Relaxed structures: Fm-3m Ca(100) on I41/a BaWO4(001)

2 cells of Ca(100) on 1 of BaWO4(001), with [010] along [100]; the film is strained by +1.0% and +1.0% in the plane and −1.4% along its normal. The learned potential PET-MAD placed the film on the substrate, for up to three pairs of terminations. DFT then relaxed up to 6 Å on each side of the interface, with the rest of the substrate held and the rest of the film rigid, and the same atoms of each slab alone.

The strained slab of Fm-3m Ca(100) alone (Ca10), relaxed in r2SCAN+rVV10:
10
Lattice="5.609 0 0 0 5.609 0 0 0 24" pbc="T T F"
Ca 2.785 0.012 6.644
Ca 5.59 2.816 6.644
Ca 5.585 0.014 9.284
Ca 2.78 2.818 9.284
Ca 2.779 0.017 11.999
Ca 5.583 2.822 11.999
Ca 5.585 0.014 14.716
Ca 2.78 2.819 14.716
Ca 2.785 0.012 17.356
Ca 5.589 2.817 17.356
